Relaxed structures from a DFT study of the aqueous oxidation of the Si-H bond of Si(SiH3)(NH2)(OH)-H (a cluster model of silicon with nitrogen) by peracetic acid; 3 further explicit waters, multistep oxidation

They can include metastable forms and fragments. Learned potentials proposed many of the starting structures.

The reactants' complex (2 C, 17 H, 1 N, 7 O and 2 Si atoms, singlet), relaxed in B3LYP-D4 in a continuum of water:
29
pbc="F F F"
N -0.688 -2.066 0.228
Si -1.792 -0.584 -0.009
O -1.313 0.528 1.025
Si -1.593 -0.032 -2.29
H -3.128 -1.17 0.284
O 0.504 2.231 0.72
O 0.504 2.565 -0.67
C 1.541 2.034 -1.351
C 1.579 2.568 -2.751
O 2.338 1.255 -0.866
O 1.901 -0.962 0.872
O -0.999 -2.831 2.985
O 0.187 -0.357 3.048
H -0.857 -2.51 1.159
H -0.798 -2.795 -0.488
H -0.267 1.524 0.79
H -2.241 1.279 -2.557
H -0.163 0.055 -2.685
H -2.249 -1.067 -3.133
H 2.025 -0.138 0.359
H 1.92 1.774 -3.428
H 2.313 3.39 -2.776
H 0.603 2.956 -3.066
H 1.486 -0.676 1.713
H 0.314 -1.771 0.248
H -0.535 -1.985 3.196
H -0.399 -3.532 3.281
H 0.24 0.27 3.784
H -0.434 0.047 2.377

The products' complex (2 C, 17 H, 1 N, 7 O and 2 Si atoms, singlet), relaxed in B3LYP-D4 in a continuum of water:
29
pbc="F F F"
N -0.811 -1.803 0.87
Si -0.411 -0.393 -0.425
O 1.161 -0.391 0.121
Si -1.012 -1.653 -2.313
H -1.735 1.394 -0.09
O -1.565 0.547 0.351
O -0.13 1.033 -1.631
C 0.954 1.593 -2.086
C 0.736 2.606 -3.177
O 2.089 1.314 -1.662
O -0.189 -1.099 3.713
O -1.503 1.261 3.043
O 2.333 -0.768 2.568
H -0.253 -2.644 0.693
H -0.625 -1.538 1.856
H 1.738 0.203 -0.426
H 0.113 -1.646 -3.289
H -1.346 -3.073 -2.014
H -2.194 -1.044 -2.983
H -0.609 -0.218 3.585
H 1.683 3.064 -3.486
H 0.038 3.38 -2.823
H 0.262 2.108 -4.038
H 2.854 -1.584 2.54
H -1.794 -2.093 0.829
H -1.524 1.043 2.083
H -0.951 2.055 3.105
H 1.947 -0.677 1.663
H 0.744 -0.977 3.425

An intermediate (2 C, 17 H, 1 N, 7 O and 2 Si atoms, singlet), relaxed in B3LYP-D4 in a continuum of water:
29
pbc="F F F"
N -0.312 -2.708 0.41
Si -0.55 -0.828 -0.186
O 1.044 -0.565 0.287
Si -0.935 -1.382 -2.447
H -1.642 -0.706 0.813
O -0.928 0.987 -0.429
O -0.44 1.606 -1.639
C 0.78 2.165 -1.538
C 1.112 2.946 -2.772
O 1.493 2.044 -0.558
O 0.879 0.072 3.06
O -0.647 2.23 2.088
O -0.353 -2.388 3.354
H -0.214 -2.731 1.442
H -1.124 -3.291 0.182
H 1.341 0.351 0.107
H -2.122 -0.674 -2.996
H 0.243 -1.019 -3.281
H -1.159 -2.845 -2.614
H 0.299 0.845 2.869
H 0.475 2.663 -3.619
H 2.173 2.798 -3.015
H 0.952 4.013 -2.546
H 0.053 -1.487 3.365
H 0.51 -3.171 0.008
H -0.745 1.911 1.163
H -1.555 2.31 2.418
H 0.226 -2.929 3.911
H 1.147 -0.216 2.163
